Relaxed surfaces of Sr2Cu3Ge5 (Ibam)

Miller indices refer to the conventional cell with roughly a = 10.4 Å, b = 12.2 Å, c = 6.2 Å. A slab's termination, or an adsorbate's site, needn't be the most stable one. Unless it was free, the lattice is the bulk crystal's, which may come from another functional.

A (101) slab with CO2H added as an adsorbate (1 C, 12 Cu, 20 Ge, 1 H, 2 O and 8 Sr atoms), relaxed in r2SCAN with the first 20 atoms held:
44
Lattice="8.5319 0 0 -0.1114 8.5312 0 0 0 24.5686" pbc="T T F"
Ge 0.761 2.832 6.615
Cu 4.683 7.08 6.861
Sr 3.664 1.596 7.049
Sr 7.831 5.758 6.957
Ge 6.891 2.62 7.1
Ge 2.24 7.117 7.056
Ge 4.68 4.663 7.166
Cu 0.5 0.518 7.39
Ge 6.596 0.093 7.458
Cu 2.207 4.584 7.576
Cu 6.122 3.901 9.102
Ge 1.781 8.418 9.265
Ge 3.65 3.757 9.538
Ge 1.51 5.878 9.612
Ge 5.95 1.447 9.657
Sr 4.668 6.919 9.744
Cu 7.791 8.063 9.691
Sr 0.535 2.721 9.859
Ge 7.516 5.611 10.228
Cu 3.547 1.378 10.416
Cu 2.749 5.008 11.674
Ge 7.286 0.739 11.852
Sr 5.756 3.643 12.226
Sr 1.512 7.995 12.331
Cu 6.932 6.804 12.402
Ge 4.773 0.51 12.462
Ge 2.641 2.631 12.491
Ge 0.332 4.936 12.453
Ge 4.42 6.517 12.775
Cu 0.201 2.414 12.887
Cu 4.11 1.853 14.463
Cu 5.781 6.043 14.742
Ge 8.237 6.33 14.655
Ge 1.645 1.783 14.906
Ge 8.158 3.755 14.854
Sr 2.676 4.867 14.981
Ge 3.989 7.865 14.999
Cu 1.538 7.892 15.2
Sr 7.033 0.651 15.285
Ge 5.627 3.665 15.362
C 5.893 2.893 17.2
O 6.573 1.89 17.442
O 5.185 3.458 18.191
H 5.326 2.917 18.987

A (101) slab with CO2H added as an adsorbate (1 C, 12 Cu, 20 Ge, 1 H, 2 O and 8 Sr atoms), relaxed in r2SCAN with the first 20 atoms held:
44
Lattice="8.5319 0 0 -0.1114 8.5312 0 0 0 24.5686" pbc="T T F"
Ge 0.761 2.832 6.615
Cu 4.683 7.08 6.861
Sr 3.664 1.596 7.049
Sr 7.831 5.758 6.957
Ge 6.891 2.62 7.1
Ge 2.24 7.117 7.056
Ge 4.68 4.663 7.166
Cu 0.5 0.518 7.39
Ge 6.596 0.093 7.458
Cu 2.207 4.584 7.576
Cu 6.122 3.901 9.102
Ge 1.781 8.418 9.265
Ge 3.65 3.757 9.538
Ge 1.51 5.878 9.612
Ge 5.95 1.447 9.657
Sr 4.668 6.919 9.744
Cu 7.791 8.063 9.691
Sr 0.535 2.721 9.859
Ge 7.516 5.611 10.228
Cu 3.547 1.378 10.416
Cu 2.754 4.991 11.634
Ge 7.309 0.774 11.86
Sr 5.748 3.631 12.17
Cu 6.821 6.908 12.331
Sr 1.49 7.966 12.33
Ge 4.8 0.487 12.426
Ge 0.357 4.843 12.363
Ge 2.648 2.622 12.497
Ge 4.33 6.495 12.881
Cu 0.179 2.434 13.027
Cu 4.13 1.834 14.425
Ge 8.282 6.299 14.408
Cu 5.934 5.683 14.45
Ge 1.729 1.62 14.838
Ge 7.828 3.857 14.94
Ge 3.659 7.977 14.979
Sr 2.592 4.801 15.06
Sr 6.972 0.592 15.353
Ge 5.472 3.543 15.453
Cu 1.282 7.823 15.513
C 0.439 7.955 17.267
O 7.849 8.451 17.49
O 1.088 7.44 18.329
H 0.512 7.572 19.106

A (101) slab with CO2H added as an adsorbate (1 C, 12 Cu, 20 Ge, 1 H, 2 O and 8 Sr atoms), relaxed in r2SCAN with the first 20 atoms held:
44
Lattice="8.5319 0 0 -0.1114 8.5312 0 0 0 24.5686" pbc="T T F"
Ge 0.761 2.832 6.615
Cu 4.683 7.08 6.861
Sr 3.664 1.596 7.049
Sr 7.831 5.758 6.957
Ge 6.891 2.62 7.1
Ge 2.24 7.117 7.056
Ge 4.68 4.663 7.166
Cu 0.5 0.518 7.39
Ge 6.596 0.093 7.458
Cu 2.207 4.584 7.576
Cu 6.122 3.901 9.102
Ge 1.781 8.418 9.265
Ge 3.65 3.757 9.538
Ge 1.51 5.878 9.612
Ge 5.95 1.447 9.657
Sr 4.668 6.919 9.744
Cu 7.791 8.063 9.691
Sr 0.535 2.721 9.859
Ge 7.516 5.611 10.228
Cu 3.547 1.378 10.416
Cu 2.728 4.958 11.647
Ge 7.304 0.771 11.878
Sr 5.749 3.627 12.199
Cu 6.793 6.907 12.297
Sr 1.512 7.966 12.318
Ge 0.341 4.845 12.359
Ge 4.817 0.439 12.454
Ge 2.639 2.615 12.566
Ge 4.33 6.427 12.803
Cu 0.158 2.447 13.052
Ge 8.208 6.336 14.317
Cu 4.149 1.797 14.453
Cu 5.815 5.787 14.58
Ge 1.714 1.633 14.856
Ge 3.969 7.851 14.93
Ge 7.81 3.889 14.957
Sr 2.504 4.868 15.344
Cu 1.506 7.799 15.297
Sr 7.116 0.583 15.482
Ge 5.451 3.552 15.458
O 1.391 6.607 17.033
O 8.118 7.896 17.323
C 0.356 6.978 17.67
H 0.138 6.436 18.603

A (101) slab (12 Cu, 20 Ge and 8 Sr atoms), relaxed in r2SCAN with the first 20 atoms held:
40
Lattice="8.5319 0 0 -0.1114 8.5312 0 0 0 24.5686" pbc="T T F"
Ge 0.761 2.832 6.615
Cu 4.683 7.08 6.861
Sr 3.664 1.596 7.049
Sr 7.831 5.758 6.957
Ge 6.891 2.62 7.1
Ge 2.24 7.117 7.056
Ge 4.68 4.663 7.166
Cu 0.5 0.518 7.39
Ge 6.596 0.093 7.458
Cu 2.207 4.584 7.576
Cu 6.122 3.901 9.102
Ge 1.781 8.418 9.265
Ge 3.65 3.757 9.538
Ge 1.51 5.878 9.612
Ge 5.95 1.447 9.657
Sr 4.668 6.919 9.744
Cu 7.791 8.063 9.691
Sr 0.535 2.721 9.859
Ge 7.516 5.611 10.228
Cu 3.547 1.378 10.416
Cu 2.734 4.984 11.647
Ge 7.297 0.753 11.835
Sr 5.75 3.636 12.196
Sr 1.502 7.972 12.318
Ge 0.329 4.915 12.408
Cu 6.904 6.838 12.368
Ge 4.777 0.472 12.452
Ge 2.636 2.604 12.519
Ge 4.391 6.465 12.8
Cu 0.163 2.465 12.962
Cu 4.089 1.788 14.472
Ge 8.227 6.287 14.603
Cu 5.798 5.844 14.659
Ge 1.618 1.702 14.891
Ge 7.92 3.766 14.956
Sr 2.622 4.773 15.002
Ge 3.934 7.8 14.997
Sr 6.986 0.618 15.11
Cu 1.488 7.826 15.201
Ge 5.52 3.54 15.432
